Relaxed structures from a DFT study of these cases:
- tetrakis(tert-butoxo)hafnium adsorbed on a full inhibitor layer of bis(dimethylamino)dimethylsilane (bound by SiMe2(NMe2)2 → SiC6H17N2* + ½ H2; 1.9 per nm²) on bare Ru(0001)
- the reaction Hf(OtBu)4 → C16H35HfO4* + H* (by C-H scission; Hf(OtBu)4 = tetrakis(tert-butoxo)hafnium) at a full inhibitor layer of bis(dimethylamino)dimethylsilane (bound by SiMe2(NMe2)2 → SiC6H17N2* + ½ H2; 1.9 per nm²) on bare Ru(0001)
- the reaction [C6H17N2Si]* + Hf(OtBu)4 → OtBu* + [C6H17N2Si]Hf(OtBu)3* (Hf(OtBu)4 = tetrakis(tert-butoxo)hafnium) at a full inhibitor layer of bis(dimethylamino)dimethylsilane (bound by SiMe2(NMe2)2 → SiC6H17N2* + ½ H2; 1.9 per nm²) on bare Ru(0001)
- the reaction Hf(OtBu)4 → Hf(OtBu)3* + OtBu* (Hf(OtBu)4 = tetrakis(tert-butoxo)hafnium) at a full inhibitor layer of bis(dimethylamino)dimethylsilane (bound by SiMe2(NMe2)2 → SiC6H17N2* + ½ H2; 1.9 per nm²) on bare Ru(0001)
- tetrakis(tert-butoxo)hafnium adsorbed on a full inhibitor layer of bis(dimethylamino)dimethylsilane (bound by SiMe2(NMe2)2 → SiC6H17N2* + ½ H2; 1.9 per nm²), less one molecule per cell, on bare Ru(0001)
- the reaction Hf(OtBu)4 → C16H35HfO4* + H* (by C-H scission; Hf(OtBu)4 = tetrakis(tert-butoxo)hafnium) at a full inhibitor layer of bis(dimethylamino)dimethylsilane (bound by SiMe2(NMe2)2 → SiC6H17N2* + ½ H2; 1.9 per nm²), less one molecule per cell, on bare Ru(0001)
- the reaction Hf(OtBu)4 → Hf(OtBu)3* + OtBu* (Hf(OtBu)4 = tetrakis(tert-butoxo)hafnium) at a full inhibitor layer of bis(dimethylamino)dimethylsilane (bound by SiMe2(NMe2)2 → SiC6H17N2* + ½ H2; 1.9 per nm²), less one molecule per cell, on bare Ru(0001)
- the reaction [C6H17N2Si]* + Hf(OtBu)4 → OtBu* + [C6H17N2Si]Hf(OtBu)3* (Hf(OtBu)4 = tetrakis(tert-butoxo)hafnium) at a full inhibitor layer of bis(dimethylamino)dimethylsilane (bound by SiMe2(NMe2)2 → SiC6H17N2* + ½ H2; 1.9 per nm²), less one molecule per cell, on bare Ru(0001)

They can include metastable forms and reference structures, such as a clean host or a free molecule. Learned potentials proposed many of the starting structures, and made any amorphous part.

A slab (C34H87HfN6O4Ru100Si3), relaxed in r2SCAN+rVV10 with the first 50 atoms held:
235
Lattice="13.485 0 0 -6.7425 11.6784 0 0 0 32.5" pbc="T T F"
Ru 0 1.557 6
Ru 2.697 1.557 6
Ru 5.394 1.557 6
Ru 8.091 1.557 6
Ru 10.788 1.557 6
Ru -1.349 3.893 6
Ru 1.348 3.893 6
Ru 4.045 3.893 6
Ru 6.742 3.893 6
Ru 9.439 3.893 6
Ru -2.697 6.229 6
Ru 0 6.229 6
Ru 2.697 6.229 6
Ru 5.394 6.229 6
Ru 8.091 6.229 6
Ru -4.046 8.564 6
Ru -1.349 8.564 6
Ru 1.348 8.564 6
Ru 4.045 8.564 6
Ru 6.742 8.564 6
Ru -5.394 10.9 6
Ru -2.697 10.9 6
Ru 0 10.9 6
Ru 2.697 10.9 6
Ru 5.394 10.9 6
Ru 1.348 0.779 8.126
Ru 4.045 0.779 8.126
Ru 6.742 0.779 8.126
Ru 9.439 0.779 8.126
Ru 12.136 0.779 8.126
Ru 0 3.114 8.126
Ru 2.697 3.114 8.126
Ru 5.394 3.114 8.126
Ru 8.091 3.114 8.126
Ru 10.788 3.114 8.126
Ru -1.349 5.45 8.126
Ru 1.348 5.45 8.126
Ru 4.045 5.45 8.126
Ru 6.742 5.45 8.126
Ru 9.439 5.45 8.126
Ru -2.697 7.786 8.126
Ru 0 7.786 8.126
Ru 2.697 7.786 8.126
Ru 5.394 7.786 8.126
Ru 8.091 7.786 8.126
Ru -4.046 10.121 8.126
Ru -1.349 10.121 8.126
Ru 1.348 10.121 8.126
Ru 4.045 10.121 8.126
Ru 6.742 10.121 8.126
Ru 2.69 1.554 10.248
Ru 8.081 1.554 10.231
Ru 10.799 1.561 10.242
Ru 9.445 3.891 10.247
Ru -2.695 6.221 10.242
Ru -0.007 6.227 10.245
Ru 1.365 8.56 10.248
Ru 4.043 8.56 10.242
Ru 6.748 8.572 10.243
Ru -5.393 10.902 10.234
Ru 2.692 10.896 10.235
Ru -0.012 1.557 10.272
Ru 5.388 1.556 10.263
Ru -1.34 3.881 10.254
Ru 1.351 3.887 10.255
Ru 4.062 3.897 10.269
Ru 6.731 3.903 10.266
Ru 2.713 6.24 10.262
Ru 5.397 6.212 10.25
Ru 8.089 6.229 10.257
Ru -4.049 8.567 10.255
Ru -1.351 8.569 10.255
Ru -2.717 10.884 10.253
Ru -0.011 10.896 10.258
Ru 5.392 10.911 10.26
Ru 1.351 0.758 12.281
Ru 4.026 0.773 12.293
Ru 6.755 0.756 12.264
Ru 9.413 0.777 12.259
Ru 2.711 3.087 12.272
Ru 8.104 3.11 12.258
Ru 10.767 3.162 12.328
Ru 1.349 5.433 12.252
Ru -1.343 5.465 12.267
Ru 9.438 5.466 12.277
Ru -2.704 7.744 12.284
Ru 0.028 7.789 12.313
Ru 5.374 7.792 12.28
Ru 8.119 7.822 12.279
Ru 4.031 10.101 12.282
Ru 6.77 10.126 12.303
Ru -1.386 10.15 12.316
Ru 1.351 10.152 12.296
Ru 12.099 0.768 12.388
Ru 0.042 3.108 12.383
Ru 5.423 3.074 12.389
Ru 4.032 5.432 12.363
Ru 6.78 5.492 12.375
Ru 2.618 7.816 12.383
Ru -4.047 10.09 12.427
H 5.385 9.414 13.327
H 0.366 7.614 14.231
C 1.509 7.659 14.275
H -1.91 10.264 14.34
C -3.03 10.451 14.301
H 9.625 1.135 14.421
H 7.913 3.104 14.408
C 10.665 3.541 14.45
H 1.523 10.468 14.425
C 3.896 5.195 14.514
H 5.3 7.331 14.459
H -1.89 8.023 14.454
H -3.117 11.544 14.48
H 1.745 6.652 14.625
H 6.999 7.877 14.6
N 11.722 0.827 14.681
H 1.278 1.344 14.692
H 7.266 1.473 14.719
N 5.818 2.998 14.671
N 0.088 3.104 14.673
H 10.796 4.592 14.723
N 6.761 5.793 14.658
H 3.411 11.125 14.681
H 3.146 4.446 14.785
H 1.189 4.88 14.819
H 2.135 2.85 14.941
H 9.72 3.226 14.897
H -0.558 5.125 14.852
H 8.742 6.45 14.902
H 3.783 9.036 14.908
C 10.321 0.481 14.975
H 5.09 1.067 14.995
C 7.17 2.533 14.985
H 3.561 6.133 14.956
C 6.265 7.15 14.954
H -2.421 6.478 15.136
H 0.029 9.821 15.135
H 5.502 10.527 15.14
C 1.217 2.317 15.188
H 3.879 2.335 15.211
Si 11.968 2.523 15.179
C 0.249 4.479 15.199
Si 5.483 4.672 15.202
H 8.513 4.731 15.243
H -6.645 11.65 15.162
C 8.065 5.71 15.345
C 1.099 9.934 15.298
C 4.919 2.073 15.381
C -2.049 7.481 15.397
H 7.553 9.617 15.38
C 5.797 11.537 15.425
C 1.751 8.582 15.491
C 3.233 8.723 15.799
H -1.06 7.365 15.865
H 10.087 0.581 16.047
H 6.126 7.306 16.035
Si -3.567 9.775 15.992
H 7.41 2.652 16.054
H 3.638 7.764 16.131
N -2.974 8.179 16.236
H 1.264 10.579 16.167
H 1.168 2.183 16.277
H 0.291 4.497 16.296
C -5.398 9.717 16.324
H 7.952 5.947 16.411
H 5.132 2.075 16.457
H 5.665 11.648 16.51
H 3.382 9.449 16.601
O 1.135 7.993 16.657
H -0.969 11.51 16.757
H 7.881 8.827 16.924
H -5.801 10.574 16.858
C 11.941 2.548 17.069
C 5.594 4.669 17.085
H -1.042 9.786 17.157
H 3.404 1.162 17.315
N -2.897 10.743 17.286
H 11.014 2.101 17.437
H -1.534 3.582 17.422
H -3.43 6.502 17.426
C -1.451 10.766 17.408
H 4.798 4.066 17.524
H 6.544 4.293 17.475
H 5.466 5.687 17.465
C -3.105 7.548 17.531
H -0.718 2.021 17.553
H 2.635 3.983 17.718
H 2.134 0.102 17.925
C 3.215 0.229 17.865
H 5.243 8.905 17.855
H -2.148 7.548 18.073
H -3.833 8.072 18.154
H 3.768 10.92 18.215
H 1.086 3.333 18.268
H -1.156 10.986 18.438
C 2.088 3.617 18.59
Hf 1.354 7.732 18.575
H 3.584 0.383 18.889
C 5.322 8.775 18.936
H 2.592 2.73 18.979
O 1.45 5.862 19.04
H 5.436 7.71 19.153
O 2.949 8.593 19.18
H 6.219 9.296 19.278
C 3.87 10.792 19.295
H 4.023 5.413 19.421
O -0.174 8.458 19.525
C 4.078 9.319 19.636
H 4.716 11.395 19.633
C 1.993 4.707 19.651
H 2.962 11.166 19.774
H -2.482 9.609 19.921
C 3.369 5.05 20.214
H -2.384 7.097 20.252
H 0.058 4.078 20.373
H 3.835 4.177 20.676
H -1.25 10.63 20.681
C 1.057 4.263 20.771
C -0.834 8.511 20.783
C -1.8 9.691 20.77
H -0.917 6.357 20.907
H 3.276 5.834 20.97
C -1.596 7.206 20.998
C 4.19 9.13 21.145
H 1.421 3.344 21.237
H 4.312 8.072 21.382
H 0.99 5.035 21.539
H 5.05 9.675 21.541
H 3.289 9.496 21.639
H 0.796 9.602 21.681
H -2.383 9.721 21.693
H 0.91 7.845 21.878
C 0.221 8.694 21.871
H -2.054 7.183 21.989
H -0.236 8.772 22.86

A slab (C18H51N6Ru100Si3), relaxed in r2SCAN+rVV10 with the first 50 atoms held:
178
Lattice="13.485 0 0 -6.7425 11.6784 0 0 0 25" pbc="T T F"
Ru 0 1.557 6
Ru 2.697 1.557 6
Ru 5.394 1.557 6
Ru 8.091 1.557 6
Ru 10.788 1.557 6
Ru -1.349 3.893 6
Ru 1.348 3.893 6
Ru 4.045 3.893 6
Ru 6.742 3.893 6
Ru 9.439 3.893 6
Ru -2.697 6.229 6
Ru 0 6.229 6
Ru 2.697 6.229 6
Ru 5.394 6.229 6
Ru 8.091 6.229 6
Ru -4.046 8.564 6
Ru -1.349 8.564 6
Ru 1.348 8.564 6
Ru 4.045 8.564 6
Ru 6.742 8.564 6
Ru -5.394 10.9 6
Ru -2.697 10.9 6
Ru 0 10.9 6
Ru 2.697 10.9 6
Ru 5.394 10.9 6
Ru 1.348 0.779 8.126
Ru 4.045 0.779 8.126
Ru 6.742 0.779 8.126
Ru 9.439 0.779 8.126
Ru 12.136 0.779 8.126
Ru 0 3.114 8.126
Ru 2.697 3.114 8.126
Ru 5.394 3.114 8.126
Ru 8.091 3.114 8.126
Ru 10.788 3.114 8.126
Ru -1.349 5.45 8.126
Ru 1.348 5.45 8.126
Ru 4.045 5.45 8.126
Ru 6.742 5.45 8.126
Ru 9.439 5.45 8.126
Ru -2.697 7.786 8.126
Ru 0 7.786 8.126
Ru 2.697 7.786 8.126
Ru 5.394 7.786 8.126
Ru 8.091 7.786 8.126
Ru -4.046 10.121 8.126
Ru -1.349 10.121 8.126
Ru 1.348 10.121 8.126
Ru 4.045 10.121 8.126
Ru 6.742 10.121 8.126
Ru 8.083 1.559 10.243
Ru 10.799 1.561 10.249
Ru -2.698 6.222 10.247
Ru -4.045 8.575 10.249
Ru -1.343 8.563 10.238
Ru 1.353 8.563 10.242
Ru 6.748 8.573 10.243
Ru -5.389 10.898 10.242
Ru -2.713 10.893 10.226
Ru 0.005 10.899 10.245
Ru 2.697 10.897 10.245
Ru -0.011 1.559 10.272
Ru 2.693 1.555 10.259
Ru 5.388 1.562 10.272
Ru -1.342 3.882 10.251
Ru 1.348 3.886 10.255
Ru 4.059 3.894 10.264
Ru 6.729 3.905 10.284
Ru 9.444 3.89 10.252
Ru 0 6.229 10.25
Ru 2.706 6.224 10.256
Ru 5.398 6.22 10.252
Ru 8.087 6.23 10.259
Ru 4.042 8.568 10.253
Ru 5.395 10.907 10.25
Ru 1.356 0.777 12.286
Ru 4.021 0.754 12.316
Ru 6.784 0.761 12.279
Ru 9.396 0.761 12.267
Ru 2.696 3.092 12.279
Ru 8.098 3.113 12.277
Ru 10.746 3.135 12.347
Ru -1.353 5.485 12.275
Ru 1.34 5.48 12.274
Ru 4.013 5.466 12.348
Ru 9.443 5.474 12.282
Ru -2.688 7.743 12.284
Ru 0.023 7.779 12.286
Ru 2.664 7.809 12.297
Ru 5.389 7.828 12.273
Ru 8.137 7.835 12.279
Ru -1.343 10.11 12.294
Ru 1.354 10.116 12.299
Ru 4.029 10.091 12.278
Ru 6.773 10.114 12.284
Ru 12.114 0.741 12.38
Ru 0.022 3.122 12.39
Ru 5.403 3.1 12.404
Ru 6.769 5.512 12.385
Ru -4.032 10.1 12.43
H -1.596 10.341 14.093
C -2.743 10.618 14.068
H 4.036 0.069 14.218
H 5.397 7.607 14.435
C 10.496 3.228 14.494
C 3.792 5.532 14.493
H 9.756 0.61 14.643
N 11.901 0.639 14.638
H 7.695 3.124 14.554
H -1.804 7.876 14.65
H 7.144 7.98 14.626
N -0.065 3.229 14.677
N 5.596 3.161 14.719
H -1.082 5.103 14.682
N 6.706 5.91 14.66
H 3.794 10.699 14.692
H 9.584 2.741 14.847
H 10.468 4.262 14.849
H 2.948 4.927 14.834
H 0.677 5.207 14.791
H 0.441 0.098 14.916
H 6.951 1.56 14.901
H 1.421 1.74 14.891
H 3.619 2.446 14.912
H 3.589 6.549 14.85
C 6.333 7.315 14.945
H 6.057 10.433 14.854
H 1.976 3.399 15.005
H 8.705 6.456 14.984
C 10.606 0.054 15.059
C 6.904 2.631 15.128
C -0.196 4.636 15.124
Si 11.931 2.357 15.173
H 8.401 4.728 15.183
Si 5.336 4.879 15.192
C 6.195 11.457 15.23
C 1.17 2.723 15.287
H 4.88 1.295 15.364
C 4.577 2.34 15.412
C 7.993 5.715 15.362
H -0.177 9.676 15.437
H -2.593 6.564 15.528
C -2.154 7.564 15.643
Si -2.923 10.188 15.904
H 6.168 7.476 16.022
H 0.529 11.142 16.103
H 10.517 0.037 16.155
H 7.1 2.78 16.201
H -0.258 4.704 16.219
N -3.14 8.484 16.168
H -1.265 7.466 16.292
C -0.158 10.311 16.324
H 6.127 11.447 16.326
H 2.299 0.405 16.439
H 1.108 2.695 16.384
H 7.869 5.868 16.443
H -5.276 10.524 16.413
H 4.489 2.606 16.473
N -1.481 10.803 16.671
C -4.364 11.032 16.722
C 11.965 2.301 17.06
C 5.377 4.917 17.084
H 0.284 9.728 17.146
H 11.066 1.806 17.434
H 5.497 5.945 17.434
H -0.66 1.784 17.493
H -1.535 3.315 17.466
H 6.176 4.325 17.539
H 4.427 4.563 17.49
H -3.858 7.018 17.475
C -3.557 8.07 17.498
H 6.009 0.79 17.716
H -4.414 8.649 17.843
H -4.305 10.979 17.81
C -1.44 11.635 17.851
H 4.326 0.389 18.067
H -2.751 8.162 18.247
H -1.111 11.077 18.742

A slab (C28H70HfN4O4Ru100Si2), relaxed in r2SCAN+rVV10 with the first 50 atoms held:
209
Lattice="13.485 0 0 -6.7425 11.6784 0 0 0 30" pbc="T T F"
Ru 0 1.557 6
Ru 2.697 1.557 6
Ru 5.394 1.557 6
Ru 8.091 1.557 6
Ru 10.788 1.557 6
Ru -1.349 3.893 6
Ru 1.348 3.893 6
Ru 4.045 3.893 6
Ru 6.742 3.893 6
Ru 9.439 3.893 6
Ru -2.697 6.229 6
Ru 0 6.229 6
Ru 2.697 6.229 6
Ru 5.394 6.229 6
Ru 8.091 6.229 6
Ru -4.046 8.564 6
Ru -1.349 8.564 6
Ru 1.348 8.564 6
Ru 4.045 8.564 6
Ru 6.742 8.564 6
Ru -5.394 10.9 6
Ru -2.697 10.9 6
Ru 0 10.9 6
Ru 2.697 10.9 6
Ru 5.394 10.9 6
Ru 1.348 0.779 8.126
Ru 4.045 0.779 8.126
Ru 6.742 0.779 8.126
Ru 9.439 0.779 8.126
Ru 12.136 0.779 8.126
Ru 0 3.114 8.126
Ru 2.697 3.114 8.126
Ru 5.394 3.114 8.126
Ru 8.091 3.114 8.126
Ru 10.788 3.114 8.126
Ru -1.349 5.45 8.126
Ru 1.348 5.45 8.126
Ru 4.045 5.45 8.126
Ru 6.742 5.45 8.126
Ru 9.439 5.45 8.126
Ru -2.697 7.786 8.126
Ru 0 7.786 8.126
Ru 2.697 7.786 8.126
Ru 5.394 7.786 8.126
Ru 8.091 7.786 8.126
Ru -4.046 10.121 8.126
Ru -1.349 10.121 8.126
Ru 1.348 10.121 8.126
Ru 4.045 10.121 8.126
Ru 6.742 10.121 8.126
Ru 2.69 1.555 10.249
Ru 8.086 1.557 10.239
Ru 9.445 3.893 10.248
Ru 5.4 6.221 10.25
Ru -4.045 8.565 10.25
Ru -1.348 8.57 10.239
Ru 1.346 8.565 10.248
Ru 6.746 8.568 10.248
Ru -5.396 10.905 10.24
Ru 2.695 10.899 10.246
Ru 5.394 10.905 10.247
Ru -0.009 1.562 10.273
Ru 5.394 1.56 10.251
Ru 10.801 1.559 10.251
Ru -1.341 3.885 10.253
Ru 1.343 3.887 10.259
Ru 4.057 3.89 10.258
Ru 6.731 3.899 10.276
Ru -2.698 6.23 10.258
Ru -0.003 6.231 10.253
Ru 2.701 6.224 10.253
Ru 8.088 6.228 10.257
Ru 4.042 8.568 10.254
Ru -2.693 10.901 10.251
Ru -0.004 10.899 10.252
Ru 4.034 0.747 12.292
Ru 6.754 0.74 12.291
Ru 1.388 0.767 12.289
Ru 9.401 0.757 12.267
Ru 2.68 3.092 12.277
Ru 8.102 3.112 12.272
Ru 10.738 3.115 12.337
Ru -1.361 5.487 12.293
Ru 1.343 5.483 12.277
Ru 4.013 5.463 12.339
Ru 9.446 5.477 12.288
Ru -2.693 7.794 12.305
Ru -0.002 7.792 12.295
Ru 2.667 7.803 12.294
Ru 5.384 7.823 12.276
Ru 8.131 7.821 12.284
Ru -4.05 10.13 12.3
Ru -1.348 10.118 12.303
Ru 1.344 10.12 12.309
Ru 4.032 10.087 12.287
Ru 6.76 10.098 12.284
Ru 12.133 0.735 12.376
Ru 0.011 3.133 12.412
Ru 5.4 3.081 12.381
Ru 6.766 5.486 12.384
C 10.385 3.019 14.455
H -1.424 5.071 14.545
C 3.811 5.53 14.478
H 5.582 7.538 14.534
N 12.092 0.592 14.638
H 9.514 2.419 14.742
H 7.522 2.627 14.734
H 3.351 2.776 14.722
N 5.442 3.023 14.651
N -0.206 3.315 14.73
N 6.719 5.722 14.666
H 7.34 7.741 14.72
H 4.204 10.494 14.699
H 0.709 0.283 14.767
H 9.979 0.297 14.771
H 4.272 1.273 14.786
H 2.896 5.043 14.82
H 0.315 5.359 14.791
H 3.738 6.564 14.833
H 6.472 10.505 14.845
H 6.489 1.216 14.912
H 10.237 4.019 14.871
H 8.802 5.923 14.872
C 6.479 7.136 15.03
H 1.75 9.912 14.985
C 4.242 2.313 15.138
C -0.525 4.72 15.076
C 4.168 11.514 15.111
H 1.399 2.015 15.21
C 6.596 2.275 15.184
Si 11.88 2.293 15.181
H 8.195 4.3 15.213
Si 5.297 4.747 15.173
H 1.584 7.39 15.184
H -3.67 7.957 15.236
C 6.525 11.554 15.171
H 1.76 3.739 15.275
C 7.984 5.354 15.331
H -1.96 8.323 15.391
H -4.117 10.466 15.425
C 1.008 2.986 15.498
H -2.4 10.767 15.663
H 0.176 10.004 15.775
C -2.862 8.087 15.962
C 1.253 9.98 15.961
H 6.346 7.251 16.116
H 0.065 7.501 16.08
H 4.189 2.306 16.237
H -0.701 4.842 16.156
C 1.153 7.496 16.186
H 3.677 8.646 16.199
C -3.332 10.531 16.185
H 4.162 11.438 16.206
H 6.658 2.352 16.279
H 6.547 11.576 16.269
H 7.947 5.598 16.402
H 1.551 10.916 16.443
H -2.708 7.146 16.499
H 0.817 3.01 16.579
H 1.446 6.633 16.792
C 1.612 8.789 16.843
C -3.186 9.213 16.936
H -3.568 11.342 16.879
C 11.808 2.244 17.064
C 5.318 4.736 17.058
C 3.11 8.744 17.129
H 8.173 8.812 17.059
H 10.852 1.818 17.377
H 4.4 4.284 17.439
H 5.333 5.764 17.43
H -1.646 3.261 17.465
H 6.162 4.21 17.51
H -0.884 1.675 17.552
H 3.423 9.657 17.642
C -4.452 8.897 17.728
H 3.341 7.893 17.774
O -2.113 9.338 17.85
H 5.24 0.783 17.962
O 0.938 8.927 18.083
H 7.729 0.735 18.244
H -4.335 7.955 18.269
H -0.58 6.112 18.459
H -4.65 9.689 18.453
H 5.112 2.308 18.864
C 5.134 1.22 18.959
H 7.702 2.264 19.148
H -2.225 6.002 19.117
Hf -0.657 9.312 19.084
C 7.625 1.177 19.239
C -1.174 5.784 19.318
H 4.181 0.887 19.377
H -1.058 4.703 19.423
C 6.286 0.767 19.853
H 8.449 0.82 19.86
H 1.359 6.596 19.977
O -0.494 11.036 19.955
O -0.891 7.905 20.402
C -0.712 6.51 20.582
C 0.771 6.242 20.828
H 0.961 5.176 20.967
H 6.166 2.439 21.234
C 6.138 1.348 21.256
H -2.602 6.301 21.602
H 5.191 1.031 21.693
H 1.103 6.774 21.721
C -1.549 6.079 21.781
H 6.947 0.99 21.894
H -1.445 5.008 21.968
H -1.231 6.622 22.672

A slab (C28H70HfN4O4Ru100Si2), relaxed in r2SCAN+rVV10 with the first 50 atoms held:
209
Lattice="13.485 0 0 -6.7425 11.6784 0 0 0 30" pbc="T T F"
Ru 0 1.557 6
Ru 2.697 1.557 6
Ru 5.394 1.557 6
Ru 8.091 1.557 6
Ru 10.788 1.557 6
Ru -1.349 3.893 6
Ru 1.348 3.893 6
Ru 4.045 3.893 6
Ru 6.742 3.893 6
Ru 9.439 3.893 6
Ru -2.697 6.229 6
Ru 0 6.229 6
Ru 2.697 6.229 6
Ru 5.394 6.229 6
Ru 8.091 6.229 6
Ru -4.046 8.564 6
Ru -1.349 8.564 6
Ru 1.348 8.564 6
Ru 4.045 8.564 6
Ru 6.742 8.564 6
Ru -5.394 10.9 6
Ru -2.697 10.9 6
Ru 0 10.9 6
Ru 2.697 10.9 6
Ru 5.394 10.9 6
Ru 1.348 0.779 8.126
Ru 4.045 0.779 8.126
Ru 6.742 0.779 8.126
Ru 9.439 0.779 8.126
Ru 12.136 0.779 8.126
Ru 0 3.114 8.126
Ru 2.697 3.114 8.126
Ru 5.394 3.114 8.126
Ru 8.091 3.114 8.126
Ru 10.788 3.114 8.126
Ru -1.349 5.45 8.126
Ru 1.348 5.45 8.126
Ru 4.045 5.45 8.126
Ru 6.742 5.45 8.126
Ru 9.439 5.45 8.126
Ru -2.697 7.786 8.126
Ru 0 7.786 8.126
Ru 2.697 7.786 8.126
Ru 5.394 7.786 8.126
Ru 8.091 7.786 8.126
Ru -4.046 10.121 8.126
Ru -1.349 10.121 8.126
Ru 1.348 10.121 8.126
Ru 4.045 10.121 8.126
Ru 6.742 10.121 8.126
Ru 8.084 1.554 10.242
Ru -1.339 3.892 10.242
Ru 9.444 3.898 10.242
Ru -1.348 8.568 10.238
Ru 6.746 8.565 10.241
Ru -5.394 10.903 10.235
Ru -2.693 10.901 10.247
Ru 5.392 10.901 10.243
Ru -0.008 1.565 10.274
Ru 2.691 1.557 10.252
Ru 5.396 1.56 10.257
Ru 10.805 1.556 10.251
Ru 1.34 3.885 10.265
Ru 4.052 3.891 10.259
Ru 6.726 3.899 10.277
Ru -2.7 6.233 10.257
Ru -0.003 6.23 10.261
Ru 2.699 6.223 10.253
Ru 5.397 6.22 10.252
Ru 8.088 6.223 10.251
Ru -4.043 8.565 10.25
Ru 1.346 8.568 10.258
Ru 4.041 8.568 10.253
Ru -0.001 10.902 10.253
Ru 2.694 10.903 10.262
Ru 4.046 0.741 12.286
Ru 6.741 0.739 12.294
Ru 1.389 0.772 12.288
Ru 9.44 0.787 12.314
Ru 2.668 3.095 12.284
Ru 8.092 3.132 12.265
Ru 10.74 3.082 12.299
Ru -1.361 5.477 12.306
Ru 1.341 5.477 12.284
Ru 4.009 5.467 12.343
Ru 9.439 5.475 12.284
Ru -2.696 7.802 12.303
Ru 0.002 7.799 12.299
Ru 2.669 7.802 12.297
Ru 5.386 7.825 12.274
Ru 8.126 7.812 12.279
Ru -4.046 10.125 12.295
Ru -1.346 10.119 12.302
Ru 1.342 10.115 12.314
Ru 4.032 10.087 12.295
Ru 6.768 10.082 12.27
Ru 12.177 0.702 12.375
Ru -0.02 3.145 12.418
Ru 5.379 3.084 12.381
Ru 6.768 5.479 12.385
C 10.154 2.356 14.238
H 9.63 1.362 14.341
H -2.11 4.773 14.416
C 3.816 5.555 14.489
H 0.975 0.791 14.586
N 5.351 3.016 14.65
H -0.474 5.499 14.593
H 5.628 7.517 14.559
N 12.349 0.506 14.663
H 3.234 2.903 14.74
N -0.514 3.386 14.74
N 6.736 5.687 14.671
H 7.387 7.697 14.726
H 4.068 1.342 14.752
H 7.412 2.525 14.787
H 9.5 3.057 14.764
H 2.901 5.064 14.825
H 8.835 5.796 14.827
H 3.744 6.59 14.839
H 4.995 10.175 14.801
H 7.185 10.804 14.833
H 6.312 1.156 14.873
C -1.15 4.708 14.954
C 6.522 7.103 15.046
H -3.693 8.062 15.047
H 3.682 11.329 15.045
C 0.23 0.167 15.1
Si 11.749 2.124 15.12
C 4.107 2.372 15.127
H 1.479 7.409 15.126
H 1.695 9.941 15.05
C 6.455 2.198 15.191
Si 5.289 4.744 15.18
H 1.312 4.224 15.314
H 8.146 4.221 15.258
C 7.996 5.292 15.328
H -1.973 8.275 15.332
H -3.866 10.613 15.268
C 4.733 11.14 15.254
H 1.249 2.469 15.499
C 0.68 3.385 15.609
H -2.173 10.766 15.72
C -2.931 8.107 15.832
H 0.127 10.057 15.854
H -1.34 4.904 16.02
H -0.042 7.513 16.015
C 1.203 9.981 16.03
H 6.407 7.214 16.135
C 1.044 7.482 16.128
C -3.175 10.584 16.117
H 0.348 0.282 16.188
H 4.067 2.342 16.226
H 3.583 8.602 16.21
H 6.478 2.227 16.288
H 4.886 11.077 16.339
H 7.994 5.583 16.387
H -2.899 7.144 16.351
H 1.54 10.879 16.558
H 0.403 3.52 16.663
H 1.315 6.59 16.7
H 8.103 9.082 16.744
C -3.225 9.231 16.817
H -3.43 11.384 16.817
C 1.522 8.736 16.851
C 11.533 2.151 16.99
C 5.355 4.703 17.064
C 3.015 8.652 17.144
H 10.675 1.537 17.278
H 11.331 3.167 17.344
H 12.404 1.783 17.539
H 4.468 4.21 17.471
H 6.232 4.195 17.473
H 5.351 5.721 17.461
C -4.581 9.025 17.485
H 3.233 7.76 17.736
H 3.337 9.53 17.708
O -2.226 9.213 17.821
H -4.623 8.047 17.972
O 0.833 8.827 18.09
H 6.791 0.362 18.178
H -4.749 9.795 18.241
H -0.364 5.612 18.252
H 5.058 0.57 18.488
H -2.803 6.032 18.538
H 6.189 1.891 18.845
C 6.059 0.806 18.86
Hf -0.811 8.981 19.078
H -0.418 4.189 19.312
C -0.292 5.274 19.289
H 10.509 4.624 19.606
C -2.746 5.692 19.575
H 0.707 5.52 19.657
H 8.382 0.02 20.079
C -1.353 5.97 20.14
O -1.122 7.365 20.101
H -3.5 6.229 20.154
O -0.715 10.527 20.25
C 6.245 0.248 20.272
C 7.67 0.501 20.754
H 7.889 1.571 20.79
H 4.214 0.663 20.87
C 5.227 0.868 21.223
H 5.36 1.95 21.291
C -1.261 5.517 21.593
H -1.429 4.441 21.679
H 7.806 0.083 21.753
H -0.275 5.75 21.995
H 5.336 0.438 22.22
H -2.009 6.035 22.195
